Relaxed structures from a DFT study of an adlayer of atomic F on Ni-terminated δ-Ni2Si(100) (axes b < a < c)

They can include metastable forms and reference structures, such as a clean host or a free molecule. Learned potentials proposed many of the starting structures, and made any amorphous part.

A slab (F10Ni48Si24), relaxed in rev-vdW-DF2 with the first 32 atoms held:
82
Lattice="10.2355 0 0 -0.551 10.2207 0 0 0 22.5" pbc="T T F"
Ni 0.311 1.679 6
Ni 7.85 4.234 6
Ni 5.154 6.789 6
Ni 2.457 9.344 6
Ni 4.737 0.949 6.646
Ni 2.041 3.504 6.646
Ni 9.58 6.059 6.646
Ni 6.883 8.614 6.646
Si 9.008 0.055 6.872
Si 6.311 2.61 6.872
Si 3.615 5.165 6.872
Si 0.918 7.72 6.872
Si 2.542 1.332 7.232
Si -0.155 3.887 7.232
Si 7.384 6.443 7.232
Si 4.687 8.998 7.232
Ni 8.507 2.226 7.459
Ni 5.81 4.782 7.459
Ni 3.114 7.337 7.459
Ni 0.417 9.892 7.459
Ni 6.777 0.401 8.104
Ni 4.081 2.956 8.104
Ni 1.384 5.511 8.104
Ni 8.923 8.067 8.104
Ni 0.762 2.154 8.508
Ni 8.3 4.709 8.508
Ni 5.604 7.264 8.508
Ni 2.907 9.819 8.508
Ni 9.268 0.329 9.154
Ni 6.571 2.884 9.154
Ni 3.874 5.439 9.154
Ni 1.178 7.994 9.154
Si 4.989 1.228 9.363
Si 2.295 3.781 9.356
Si 9.841 6.328 9.357
Si 7.149 8.88 9.362
Si 8.728 2.459 9.753
Si 6.011 5.037 9.753
Si 3.333 7.568 9.785
Si 0.662 10.107 9.752
Ni 2.766 1.573 9.943
Ni 0.048 4.101 9.934
Ni 7.61 6.679 9.945
Ni 4.937 9.258 9.897
Ni 7.145 0.788 10.54
Ni 4.442 3.349 10.524
Ni 1.736 5.882 10.488
Ni 9.293 8.45 10.525
Ni 0.397 1.625 11.135
Ni 7.802 4.313 11.132
Ni 5.263 7.016 11.088
Ni 2.683 9.48 11.076
Ni 4.814 1.081 11.629
Ni 1.985 3.477 11.556
Ni 9.559 6.003 11.556
Ni 7.007 8.694 11.627
Ni 8.446 2.157 11.991
Ni 5.51 4.84 12.077
Ni 3.003 7.245 12.123
Ni 0.503 9.579 12.079
Si 2.45 1.204 12.286
Si 7.263 6.341 12.284
Si 4.665 8.978 12.269
Si -0.205 3.833 12.366
Si 9.163 0.042 12.467
Si 6.297 2.756 12.474
Ni 1.444 5.573 12.76
Ni 4.004 3.086 12.911
Ni 9.055 7.994 12.914
Ni 6.835 0.456 12.992
Si 3.99 5.747 13.471
Si 1.461 8.116 13.501
F 2.663 1.496 13.911
F 7.549 6.576 13.908
F 4.918 9.247 13.91
F 9.927 3.725 14
F 8.856 0.195 14.129
F 6.466 2.462 14.134
F 3.281 4.461 14.343
F 0.215 7.343 14.369
F 4.641 6.493 14.736
F 2.177 8.804 14.763

A slab (F10Ni48Si24), relaxed in rev-vdW-DF2 with the first 32 atoms held:
82
Lattice="10.2355 0 0 -0.551 10.2207 0 0 0 22.5" pbc="T T F"
Ni 0.311 1.679 6
Ni 7.85 4.234 6
Ni 5.154 6.789 6
Ni 2.457 9.344 6
Ni 4.737 0.949 6.646
Ni 2.041 3.504 6.646
Ni 9.58 6.059 6.646
Ni 6.883 8.614 6.646
Si 9.008 0.055 6.872
Si 6.311 2.61 6.872
Si 3.615 5.165 6.872
Si 0.918 7.72 6.872
Si 2.542 1.332 7.232
Si -0.155 3.887 7.232
Si 7.384 6.443 7.232
Si 4.687 8.998 7.232
Ni 8.507 2.226 7.459
Ni 5.81 4.782 7.459
Ni 3.114 7.337 7.459
Ni 0.417 9.892 7.459
Ni 6.777 0.401 8.104
Ni 4.081 2.956 8.104
Ni 1.384 5.511 8.104
Ni 8.923 8.067 8.104
Ni 0.762 2.154 8.508
Ni 8.3 4.709 8.508
Ni 5.604 7.264 8.508
Ni 2.907 9.819 8.508
Ni 9.268 0.329 9.154
Ni 6.571 2.884 9.154
Ni 3.874 5.439 9.154
Ni 1.178 7.994 9.154
Si 2.315 3.795 9.412
Si 5.008 1.18 9.504
Si 9.796 6.341 9.505
Si 7.167 8.913 9.566
Si 8.773 2.484 9.751
Si 6.06 5.011 9.79
Si 3.329 7.601 9.79
Si 0.66 10.17 9.753
Ni 2.783 1.627 9.936
Ni 0.125 4.143 9.943
Ni 7.548 6.71 10.027
Ni 4.947 9.177 10.024
Ni 7.171 0.834 10.463
Ni 4.483 3.37 10.495
Ni 1.777 5.936 10.495
Ni 9.334 8.482 10.462
Ni 8.097 4.448 10.933
Ni 2.662 9.608 10.932
Ni 4.977 6.608 11.091
Ni 0.445 1.812 11.175
Ni 2.057 3.519 11.686
Ni 6.525 8.239 11.827
Ni 4.994 0.777 11.859
Ni 9.386 6.303 11.861
Ni 8.392 2.365 12.009
Ni 0.568 9.773 12.013
Ni 5.92 4.468 12.053
Ni 2.784 7.435 12.053
Si 2.689 1.185 12.507
Si 9.919 4.027 12.515
Si 3.678 5.239 12.617
Ni 7.446 0.256 12.671
Ni 4.145 2.919 12.716
Ni 1.338 5.571 12.713
Ni 8.741 8.723 12.67
Si 9.648 0.724 13.03
Si 6.342 2.316 13.031
Si 0.616 7.726 13.04
Si 7.561 6.789 13.222
Si 5.02 9.199 13.218
F 6.766 5.414 13.702
F 3.689 8.334 13.701
F 2.549 1.032 14.13
F 9.777 3.877 14.137
F 3.941 5.513 14.213
F 9.995 1.089 14.553
F 6.462 2.467 14.638
F 0.758 7.855 14.646
F 7.91 7.284 14.725
F 5.497 9.577 14.72

A slab (F10Ni48Si24), relaxed in rev-vdW-DF2 with the first 32 atoms held:
82
Lattice="10.2355 0 0 -0.551 10.2207 0 0 0 22.5" pbc="T T F"
Ni 0.311 1.679 6
Ni 7.85 4.234 6
Ni 5.154 6.789 6
Ni 2.457 9.344 6
Ni 4.737 0.949 6.646
Ni 2.041 3.504 6.646
Ni 9.58 6.059 6.646
Ni 6.883 8.614 6.646
Si 9.008 0.055 6.872
Si 6.311 2.61 6.872
Si 3.615 5.165 6.872
Si 0.918 7.72 6.872
Si 2.542 1.332 7.232
Si -0.155 3.887 7.232
Si 7.384 6.443 7.232
Si 4.687 8.998 7.232
Ni 8.507 2.226 7.459
Ni 5.81 4.782 7.459
Ni 3.114 7.337 7.459
Ni 0.417 9.892 7.459
Ni 6.777 0.401 8.104
Ni 4.081 2.956 8.104
Ni 1.384 5.511 8.104
Ni 8.923 8.067 8.104
Ni 0.762 2.154 8.508
Ni 8.3 4.709 8.508
Ni 5.604 7.264 8.508
Ni 2.907 9.819 8.508
Ni 9.268 0.329 9.154
Ni 6.571 2.884 9.154
Ni 3.874 5.439 9.154
Ni 1.178 7.994 9.154
Si 4.985 1.216 9.38
Si 2.321 3.769 9.353
Si 9.835 6.328 9.397
Si 7.127 8.902 9.353
Si 0.636 10.136 9.741
Si 8.706 2.485 9.768
Si 6.045 4.996 9.789
Si 3.348 7.549 9.778
Ni 0.111 4.125 9.887
Ni 7.605 6.715 9.893
Ni 2.742 1.548 9.965
Ni 4.891 9.217 9.957
Ni 7.136 0.762 10.494
Ni 4.429 3.345 10.508
Ni 1.784 5.878 10.518
Ni 9.271 8.474 10.485
Ni 8.132 4.565 11.01
Ni 2.55 9.401 11.138
Ni 0.202 1.829 11.174
Ni 5.338 6.71 11.212
Ni 4.743 0.975 11.6
Ni 2.018 3.45 11.557
Ni 6.837 8.606 11.582
Ni 9.789 6.255 11.68
Ni 8.07 2.418 12.036
Ni 0.333 9.893 11.975
Ni 6.012 4.368 12.124
Ni 3.138 7.185 12.061
Si 9.986 3.883 12.291
Si 7.461 6.4 12.343
Si 2.486 1.276 12.413
Si 4.629 8.941 12.366
Si 1.032 7.856 12.739
Ni 6.893 0.465 12.809
Ni 4.103 3.001 12.784
Ni 8.891 8.377 12.762
Si 9.192 0.545 12.913
Ni 1.541 5.511 12.86
Si 4.388 5.578 13.183
Si 6.424 2.65 13.681
F -0.132 3.962 13.927
F 2.372 1.137 14.033
F 3.068 4.797 14.031
F 7.613 6.377 13.972
F 4.708 9.139 13.999
F 9.595 0.896 14.444
F 1.166 7.975 14.367
F 4.988 6.227 14.524
F 5.077 2.199 14.566
F 7.295 3.245 14.891

A slab (F12Ni48Si24), relaxed in rev-vdW-DF2 with the first 32 atoms held:
84
Lattice="10.2355 0 0 -0.551 10.2207 0 0 0 22.5" pbc="T T F"
Ni 0.311 1.679 6
Ni 7.85 4.234 6
Ni 5.154 6.789 6
Ni 2.457 9.344 6
Ni 4.737 0.949 6.646
Ni 2.041 3.504 6.646
Ni 9.58 6.059 6.646
Ni 6.883 8.614 6.646
Si 9.008 0.055 6.872
Si 6.311 2.61 6.872
Si 3.615 5.165 6.872
Si 0.918 7.72 6.872
Si 2.542 1.332 7.232
Si -0.155 3.887 7.232
Si 7.384 6.443 7.232
Si 4.687 8.998 7.232
Ni 8.507 2.226 7.459
Ni 5.81 4.782 7.459
Ni 3.114 7.337 7.459
Ni 0.417 9.892 7.459
Ni 6.777 0.401 8.104
Ni 4.081 2.956 8.104
Ni 1.384 5.511 8.104
Ni 8.923 8.067 8.104
Ni 0.762 2.154 8.508
Ni 8.3 4.709 8.508
Ni 5.604 7.264 8.508
Ni 2.907 9.819 8.508
Ni 9.268 0.329 9.154
Ni 6.571 2.884 9.154
Ni 3.874 5.439 9.154
Ni 1.178 7.994 9.154
Si 9.855 6.326 9.314
Si 7.146 8.887 9.334
Si 4.944 1.237 9.399
Si 2.31 3.731 9.445
Si 0.674 10.138 9.731
Si 8.693 2.482 9.754
Si 6.018 5.023 9.757
Si 3.343 7.54 9.765
Ni 0.058 4.115 9.93
Ni 7.646 6.71 9.891
Ni 4.93 9.241 9.893
Ni 2.706 1.509 10.298
Ni 7.18 0.758 10.52
Ni 4.406 3.319 10.509
Ni 1.742 5.882 10.513
Ni 9.344 8.489 10.504
Ni 5.367 6.968 11.022
Ni 0.201 1.75 11.142
Ni 7.868 4.437 11.07
Ni 2.656 9.298 11.097
Ni 9.623 6.094 11.516
Ni 4.865 0.912 11.579
Ni 7.051 8.715 11.601
Ni 1.919 3.536 11.685
Ni 0.511 9.833 12.022
Ni 8.154 2.272 12.056
Ni 5.589 4.792 12.058
Ni 3.153 7.05 12.114
Si 4.706 8.835 12.244
Si 9.853 3.84 12.306
Si 7.334 6.428 12.255
Si 9.093 0.155 12.433
Ni 9.147 8.113 12.846
Si 1.911 1.534 12.883
Ni 4.165 3.177 12.857
Ni 1.365 5.594 12.854
Ni 6.826 0.42 12.982
Si 1.704 8.347 13.248
Si 6.526 3.139 13.404
F 3.459 1.333 13.577
Si 3.897 5.463 13.553
F 9.955 4.157 13.92
F 7.604 6.657 13.871
F 5.005 9.091 13.869
F 8.979 0.193 14.11
F 0.464 7.452 14.076
F 1.179 1.807 14.294
F 6.156 1.764 14.358
F 2.631 4.926 14.521
F 7.117 4.007 14.621
F 2.352 8.954 14.587
F 4.806 6.09 14.723

A slab (F12Ni48Si24), relaxed in rev-vdW-DF2 with the first 32 atoms held:
84
Lattice="10.2355 0 0 -0.551 10.2207 0 0 0 22.5" pbc="T T F"
Ni 0.311 1.679 6
Ni 7.85 4.234 6
Ni 5.154 6.789 6
Ni 2.457 9.344 6
Ni 4.737 0.949 6.646
Ni 2.041 3.504 6.646
Ni 9.58 6.059 6.646
Ni 6.883 8.614 6.646
Si 9.008 0.055 6.872
Si 6.311 2.61 6.872
Si 3.615 5.165 6.872
Si 0.918 7.72 6.872
Si 2.542 1.332 7.232
Si -0.155 3.887 7.232
Si 7.384 6.443 7.232
Si 4.687 8.998 7.232
Ni 8.507 2.226 7.459
Ni 5.81 4.782 7.459
Ni 3.114 7.337 7.459
Ni 0.417 9.892 7.459
Ni 6.777 0.401 8.104
Ni 4.081 2.956 8.104
Ni 1.384 5.511 8.104
Ni 8.923 8.067 8.104
Ni 0.762 2.154 8.508
Ni 8.3 4.709 8.508
Ni 5.604 7.264 8.508
Ni 2.907 9.819 8.508
Ni 9.268 0.329 9.154
Ni 6.571 2.884 9.154
Ni 3.874 5.439 9.154
Ni 1.178 7.994 9.154
Si 4.997 1.224 9.365
Si 2.301 3.778 9.365
Si 9.84 6.334 9.365
Si 7.143 8.889 9.365
Si 8.714 2.445 9.771
Si 6.016 4.999 9.779
Si 3.321 7.555 9.772
Si 0.623 10.11 9.778
Ni 2.758 1.56 9.943
Ni 0.06 4.115 9.937
Ni 7.6 6.671 9.942
Ni 4.903 9.225 9.937
Ni 7.127 0.77 10.514
Ni 4.435 3.33 10.507
Ni 1.734 5.881 10.513
Ni 9.277 8.441 10.508
Ni 0.378 1.742 11.094
Ni 7.909 4.305 11.094
Ni 5.22 6.852 11.095
Ni 2.516 9.415 11.094
Ni 4.75 0.952 11.571
Ni 2.042 3.518 11.571
Ni 9.592 6.063 11.571
Ni 6.885 8.628 11.571
Ni 8.355 2.067 12.104
Ni 5.664 4.627 12.124
Ni 2.962 7.177 12.105
Ni 0.27 9.738 12.123
Si 9.954 3.756 12.249
Si 4.562 8.865 12.249
Si 2.428 1.212 12.263
Si 7.27 6.322 12.262
Ni 4.111 2.99 12.833
Ni 8.953 8.1 12.836
Ni 6.791 0.418 12.878
Ni 1.399 5.527 12.877
Si 9.503 0.582 13.362
Si 6.809 3.131 13.364
Si 4.109 5.691 13.362
Si 1.417 8.243 13.363
F 2.743 1.544 13.867
F 0.027 4.082 13.854
F 7.585 6.656 13.865
F 4.871 9.19 13.854
F 5.936 2.005 14.275
F 3.036 4.753 14.273
F 0.529 7.128 14.273
F 7.885 9.858 14.272
F -0.012 1.318 14.598
F 7.504 3.892 14.599
F 4.83 6.426 14.598
F 2.113 9.002 14.599

A slab (F12Ni48Si24), relaxed in rev-vdW-DF2 with the first 32 atoms held:
84
Lattice="10.2355 0 0 -0.551 10.2207 0 0 0 22.5" pbc="T T F"
Ni 0.311 1.679 6
Ni 7.85 4.234 6
Ni 5.154 6.789 6
Ni 2.457 9.344 6
Ni 4.737 0.949 6.646
Ni 2.041 3.504 6.646
Ni 9.58 6.059 6.646
Ni 6.883 8.614 6.646
Si 9.008 0.055 6.872
Si 6.311 2.61 6.872
Si 3.615 5.165 6.872
Si 0.918 7.72 6.872
Si 2.542 1.332 7.232
Si -0.155 3.887 7.232
Si 7.384 6.443 7.232
Si 4.687 8.998 7.232
Ni 8.507 2.226 7.459
Ni 5.81 4.782 7.459
Ni 3.114 7.337 7.459
Ni 0.417 9.892 7.459
Ni 6.777 0.401 8.104
Ni 4.081 2.956 8.104
Ni 1.384 5.511 8.104
Ni 8.923 8.067 8.104
Ni 0.762 2.154 8.508
Ni 8.3 4.709 8.508
Ni 5.604 7.264 8.508
Ni 2.907 9.819 8.508
Ni 9.268 0.329 9.154
Ni 6.571 2.884 9.154
Ni 3.874 5.439 9.154
Ni 1.178 7.994 9.154
Si 9.854 6.327 9.316
Si 7.146 8.887 9.333
Si 4.947 1.234 9.393
Si 2.311 3.735 9.44
Si 0.672 10.137 9.733
Si 8.694 2.482 9.751
Si 6.018 5.022 9.757
Si 3.341 7.543 9.766
Ni 0.06 4.116 9.93
Ni 7.641 6.711 9.894
Ni 4.932 9.238 9.899
Ni 2.711 1.515 10.265
Ni 7.185 0.755 10.521
Ni 4.407 3.32 10.511
Ni 1.746 5.878 10.512
Ni 9.336 8.491 10.507
Ni 5.345 6.946 11.037
Ni 0.198 1.742 11.139
Ni 7.883 4.438 11.06
Ni 2.65 9.32 11.086
Ni 9.632 6.101 11.518
Ni 4.867 0.922 11.573
Ni 7.033 8.702 11.599
Ni 1.918 3.521 11.678
Ni 0.5 9.82 12.024
Ni 8.148 2.276 12.059
Ni 5.618 4.752 12.063
Ni 3.115 7.083 12.112
Si 7.332 6.416 12.25
Si 4.691 8.837 12.241
Si 9.854 3.835 12.296
Si 9.078 0.148 12.418
Si 1.889 1.521 12.888
Ni 4.166 3.158 12.855
Ni 1.378 5.582 12.859
Ni 9.127 8.109 12.859
Ni 6.819 0.417 12.983
Si 1.676 8.354 13.274
Si 6.53 3.116 13.43
Si 3.948 5.511 13.502
F 3.435 1.337 13.587
F 9.986 4.19 13.905
F 7.627 6.646 13.865
F 4.994 9.105 13.865
F 8.972 0.17 14.099
F 0.439 7.472 14.108
F 1.151 1.807 14.294
F 6.151 1.748 14.382
F 2.71 4.908 14.476
F 7.121 3.987 14.644
F 2.337 8.967 14.603
F 4.836 6.155 14.68

A slab (F12Ni48Si24), relaxed in rev-vdW-DF2 with the first 32 atoms held:
84
Lattice="10.2355 0 0 -0.551 10.2207 0 0 0 22.5" pbc="T T F"
Ni 0.311 1.679 6
Ni 7.85 4.234 6
Ni 5.154 6.789 6
Ni 2.457 9.344 6
Ni 4.737 0.949 6.646
Ni 2.041 3.504 6.646
Ni 9.58 6.059 6.646
Ni 6.883 8.614 6.646
Si 9.008 0.055 6.872
Si 6.311 2.61 6.872
Si 3.615 5.165 6.872
Si 0.918 7.72 6.872
Si 2.542 1.332 7.232
Si -0.155 3.887 7.232
Si 7.384 6.443 7.232
Si 4.687 8.998 7.232
Ni 8.507 2.226 7.459
Ni 5.81 4.782 7.459
Ni 3.114 7.337 7.459
Ni 0.417 9.892 7.459
Ni 6.777 0.401 8.104
Ni 4.081 2.956 8.104
Ni 1.384 5.511 8.104
Ni 8.923 8.067 8.104
Ni 0.762 2.154 8.508
Ni 8.3 4.709 8.508
Ni 5.604 7.264 8.508
Ni 2.907 9.819 8.508
Ni 9.268 0.329 9.154
Ni 6.571 2.884 9.154
Ni 3.874 5.439 9.154
Ni 1.178 7.994 9.154
Si 5.015 1.179 9.348
Si 2.261 3.801 9.371
Si 9.841 6.351 9.399
Si 7.119 8.87 9.581
Si 3.365 7.638 9.714
Ni 2.816 1.609 9.847
Si 8.786 2.437 9.773
Si 6.054 5.001 9.773
Si 0.624 10.148 9.757
Ni 7.606 6.638 9.928
Ni 0.052 4.186 10.045
Ni 4.874 9.232 10.276
Ni 7.133 0.792 10.505
Ni 4.414 3.408 10.536
Ni 1.804 5.983 10.49
Ni 9.302 8.411 10.516
Ni 0.561 1.944 10.932
Ni 7.888 4.071 11.027
Ni 5.263 6.831 10.98
Ni 2.43 9.615 11.107
Ni 4.759 1.112 11.571
Ni 9.383 5.959 11.649
Ni 2.085 3.687 11.653
Ni 7.054 8.247 11.9
Ni 5.715 4.673 11.998
Ni 3.234 7.506 11.994
Ni 0.147 10.1 12.036
Ni 8.659 1.592 12.083
Si 2.466 1.417 12.282
Si 6.483 2.51 12.303
Si 3.5 5.319 12.472
Si 0.074 4.208 12.698
Ni 6.8 0.24 12.823
Ni 1.32 6.317 12.774
Ni 9.535 8.095 12.865
Ni 4.106 3.025 13.004
Si 5.105 8.068 13.103
Si 1.539 8.561 13.084
Si 7.839 6.515 13.169
F 9.423 3.032 13.473
Si 8.708 10.148 13.64
F 6.782 5.337 13.663
F 4.718 9.552 13.811
F 2.693 1.558 13.936
F 6.184 2.652 13.973
F 3.693 4.875 14.1
F 0.618 4.805 14.18
F 5.225 7.262 14.492
F 1.942 9.014 14.577
F 7.375 9.788 14.575
F 8.38 6.866 14.672
F 10.099 0.654 14.807

A slab (F14Ni48Si24), relaxed in rev-vdW-DF2 with the first 32 atoms held:
86
Lattice="10.2355 0 0 -0.551 10.2207 0 0 0 22.5" pbc="T T F"
Ni 0.311 1.679 6
Ni 7.85 4.234 6
Ni 5.154 6.789 6
Ni 2.457 9.344 6
Ni 4.737 0.949 6.646
Ni 2.041 3.504 6.646
Ni 9.58 6.059 6.646
Ni 6.883 8.614 6.646
Si 9.008 0.055 6.872
Si 6.311 2.61 6.872
Si 3.615 5.165 6.872
Si 0.918 7.72 6.872
Si 2.542 1.332 7.232
Si -0.155 3.887 7.232
Si 7.384 6.443 7.232
Si 4.687 8.998 7.232
Ni 8.507 2.226 7.459
Ni 5.81 4.782 7.459
Ni 3.114 7.337 7.459
Ni 0.417 9.892 7.459
Ni 6.777 0.401 8.104
Ni 4.081 2.956 8.104
Ni 1.384 5.511 8.104
Ni 8.923 8.067 8.104
Ni 0.762 2.154 8.508
Ni 8.3 4.709 8.508
Ni 5.604 7.264 8.508
Ni 2.907 9.819 8.508
Ni 9.268 0.329 9.154
Ni 6.571 2.884 9.154
Ni 3.874 5.439 9.154
Ni 1.178 7.994 9.154
Si 4.984 1.229 9.274
Si 9.815 6.327 9.319
Si 7.133 8.906 9.511
Si 2.317 3.755 9.641
Si 3.358 7.555 9.747
Ni 0.076 4.112 9.844
Si 6.058 5.053 9.754
Si 0.651 10.137 9.758
Ni 2.802 1.547 9.943
Si 8.763 2.399 9.911
Ni 4.906 9.255 9.895
Ni 7.617 6.711 9.995
Ni 1.724 5.875 10.44
Ni 9.299 8.471 10.44
Ni 7.014 0.966 10.619
Ni 4.482 3.327 10.563
Ni 7.973 4.301 10.94
Ni 0.511 1.77 10.986
Ni 5.285 6.953 11.012
Ni 2.451 9.247 11.087
Ni 4.66 0.86 11.485
Ni 9.676 6.308 11.531
Ni 6.644 8.757 11.797
Ni 8.852 0.299 11.878
Ni 2.337 3.169 12.031
Ni 5.764 4.826 12.03
Ni 3.106 6.977 12
Ni 0.267 9.809 12.033
Si 6.865 2.743 12.21
Si 4.419 8.947 12.343
F 9.32 4.614 12.408
Si 2.58 0.971 12.459
Si 1.029 7.737 12.613
Ni 1.38 5.343 12.65
Ni 8.802 8.244 12.746
Ni 4.703 2.752 12.948
Si 3.674 4.9 12.916
Si 6.556 6.717 13.046
Ni 6.397 0.569 13.083
F 7.773 2.745 13.567
F 8.079 6.54 13.738
F 4.136 8.909 13.944
F 2.603 0.596 14.036
Si 8.633 10.021 14.028
Si 1.332 3.258 14.109
F 1.162 7.811 14.237
F 5.299 1.594 14.329
F 0.031 2.334 14.251
F 5.804 6.994 14.433
F 3.744 5.136 14.521
F 0.747 4.727 14.582
F 7.78 0.13 14.799
F 9.667 10.096 15.227
F 2.284 2.889 15.322

A slab (F14Ni48Si24), relaxed in rev-vdW-DF2 with the first 32 atoms held:
86
Lattice="10.2355 0 0 -0.551 10.2207 0 0 0 22.5" pbc="T T F"
Ni 0.311 1.679 6
Ni 7.85 4.234 6
Ni 5.154 6.789 6
Ni 2.457 9.344 6
Ni 4.737 0.949 6.646
Ni 2.041 3.504 6.646
Ni 9.58 6.059 6.646
Ni 6.883 8.614 6.646
Si 9.008 0.055 6.872
Si 6.311 2.61 6.872
Si 3.615 5.165 6.872
Si 0.918 7.72 6.872
Si 2.542 1.332 7.232
Si -0.155 3.887 7.232
Si 7.384 6.443 7.232
Si 4.687 8.998 7.232
Ni 8.507 2.226 7.459
Ni 5.81 4.782 7.459
Ni 3.114 7.337 7.459
Ni 0.417 9.892 7.459
Ni 6.777 0.401 8.104
Ni 4.081 2.956 8.104
Ni 1.384 5.511 8.104
Ni 8.923 8.067 8.104
Ni 0.762 2.154 8.508
Ni 8.3 4.709 8.508
Ni 5.604 7.264 8.508
Ni 2.907 9.819 8.508
Ni 9.268 0.329 9.154
Ni 6.571 2.884 9.154
Ni 3.874 5.439 9.154
Ni 1.178 7.994 9.154
Si 7.141 8.918 9.296
Si 4.973 1.223 9.365
Si 2.319 3.749 9.369
Si 9.843 6.311 9.481
Si 8.719 2.479 9.842
Si 6.05 5.012 9.773
Si 3.328 7.54 9.779
Si 0.622 10.091 9.835
Ni 0.105 4.086 9.933
Ni 7.603 6.739 9.866
Ni 4.924 9.234 9.884
Ni 2.741 1.524 10.097
Ni 7.156 0.819 10.497
Ni 4.471 3.35 10.47
Ni 1.747 5.84 10.51
Ni 9.232 8.496 10.544
Ni 8.159 4.6 11
Ni 2.625 9.406 10.965
Ni 0.272 1.625 11.082
Ni 5.218 6.818 11.105
Ni 2.028 3.418 11.546
Ni 6.819 8.686 11.493
Ni 4.825 0.955 11.599
Ni 9.749 6.322 11.782
Ni 6 4.591 12.049
Ni 2.984 7.211 12.048
Ni 0.317 9.531 12.144
Ni 8.093 2.447 12.196
Si 7.306 6.497 12.21
Si 4.595 8.922 12.306
Si 2.829 1.485 12.57
Ni 6.822 0.425 12.8
Ni 4.348 3.254 12.791
Ni 1.552 5.556 12.866
Si 9.293 4.214 12.951
Ni 8.712 8.244 12.976
Si 9.482 0.892 13.106
Si 4.183 5.588 13.279
F 2.158 0.231 13.442
F 0.636 3.727 13.357
Si 0.833 7.619 13.465
Si 6.401 2.838 13.739
F 7.368 6.845 13.845
F 4.674 8.965 13.938
F 8.047 9.924 14.023
F 3.047 2.281 14.069
F 2.891 5.097 14.313
F 0.001 1.443 14.42
F 8.952 4.766 14.413
F 2.068 8.108 14.404
F 6.114 1.394 14.545
F 4.972 6.301 14.477
F -0.274 7.537 14.695
F 6.657 3.733 15.042

A slab (F14Ni48Si24), relaxed in rev-vdW-DF2 with the first 32 atoms held:
86
Lattice="10.2355 0 0 -0.551 10.2207 0 0 0 22.5" pbc="T T F"
Ni 0.311 1.679 6
Ni 7.85 4.234 6
Ni 5.154 6.789 6
Ni 2.457 9.344 6
Ni 4.737 0.949 6.646
Ni 2.041 3.504 6.646
Ni 9.58 6.059 6.646
Ni 6.883 8.614 6.646
Si 9.008 0.055 6.872
Si 6.311 2.61 6.872
Si 3.615 5.165 6.872
Si 0.918 7.72 6.872
Si 2.542 1.332 7.232
Si -0.155 3.887 7.232
Si 7.384 6.443 7.232
Si 4.687 8.998 7.232
Ni 8.507 2.226 7.459
Ni 5.81 4.782 7.459
Ni 3.114 7.337 7.459
Ni 0.417 9.892 7.459
Ni 6.777 0.401 8.104
Ni 4.081 2.956 8.104
Ni 1.384 5.511 8.104
Ni 8.923 8.067 8.104
Ni 0.762 2.154 8.508
Ni 8.3 4.709 8.508
Ni 5.604 7.264 8.508
Ni 2.907 9.819 8.508
Ni 9.268 0.329 9.154
Ni 6.571 2.884 9.154
Ni 3.874 5.439 9.154
Ni 1.178 7.994 9.154
Si 2.305 3.762 9.312
Si 7.147 8.873 9.312
Si 4.963 1.239 9.442
Si 9.805 6.349 9.442
Si 8.74 2.426 9.801
Si 6.033 5.012 9.807
Si 3.347 7.536 9.801
Si 0.64 10.122 9.807
Ni 0.076 4.13 9.869
Ni 4.919 9.241 9.869
Ni 2.738 1.571 10.112
Ni 7.58 6.681 10.113
Ni 7.108 0.795 10.483
Ni 4.439 3.379 10.475
Ni 1.715 5.905 10.483
Ni 9.281 8.489 10.475
Ni 8.074 4.348 10.936
Ni 2.681 9.458 10.935
Ni 0.401 1.669 11.249
Ni 5.243 6.78 11.249
Ni 1.935 3.572 11.492
Ni 6.778 8.682 11.492
Ni 4.756 1.062 11.734
Ni 9.599 6.172 11.734
Ni 8.357 2.142 12.045
Ni 5.88 4.433 12.046
Ni 2.962 7.253 12.045
Ni 0.486 9.543 12.046
Si 9.965 3.851 12.356
Si 4.571 8.961 12.356
Si 2.471 1.433 12.57
Si 7.314 6.544 12.57
Ni 6.816 0.439 12.79
Ni 4.023 3.235 12.761
Ni 1.423 5.548 12.79
Ni 8.865 8.346 12.762
Si 9.409 0.413 13.271
Si 4.015 5.524 13.271
F 2.376 0.068 13.524
F 7.219 5.179 13.524
Si 5.596 2.053 13.864
F 2.386 2.423 13.933
Si 0.203 7.164 13.864
F 7.228 7.533 13.934
F 9.879 3.762 13.979
F 4.484 8.873 13.979
F 8.074 0.095 14.33
F 2.681 5.206 14.33
F 0.075 1.023 14.457
F 6.835 2.844 14.527
F 4.917 6.134 14.457
F 1.444 7.954 14.526
F 4.846 1.426 15.13
F 9.689 6.537 15.131
